Relaxed crystal structures

ScAlC (P4/nmm), relaxed in r2SCAN:
{"group": "P4/nmm", "origin": 2, "cell": {"a": 3.345, "c": 7.6}, "sites": [["Sc", "2c", 0.25, 0.25, 0.6424], ["Al", "2c", 0.25, 0.25, 0.0926], ["C", "2c", 0.25, 0.25, 0.3449]]}

ScBC (P-6m2), relaxed in r2SCAN:
{"group": "P-6m2", "cell": {"a": 2.915, "c": 3.644}, "sites": [["Sc", "1a", 0, 0, 0], ["B", "1d", "1/3", "2/3", 0.5], ["C", "1f", "2/3", "1/3", 0.5]]}

ScBC (P63/mmc), relaxed in r2SCAN:
{"group": "P6_3/mmc", "cell": {"a": 2.911, "c": 14.609}, "sites": [["Sc", "2a", 0, 0, 0], ["Sc", "2b", 0, 0, 0.25], ["B", "4f", "1/3", "2/3", 0.1253], ["C", "4f", "2/3", "1/3", 0.1249]]}

ScBC (Pmmm), relaxed in r2SCAN:
{"group": "Pmmm", "cell": {"a": 2.913, "b": 5.084, "c": 3.641}, "sites": [["Sc", "1b", 0.5, 0, 0], ["Sc", "1e", 0, 0.5, 0], ["B", "2n", 0, 0.1757, 0.5], ["C", "2p", 0.5, 0.3413, 0.5]]}

ScAlC (Cmcm), relaxed in r2SCAN:
{"group": "Cmcm", "cell": {"a": 3.342, "b": 16.165, "c": 3.372}, "sites": [["Sc", "4c", 0, 0.1839, 0.25], ["Al", "4c", 0, 0.4409, 0.25], ["C", "4c", 0, 0.323, 0.25]]}
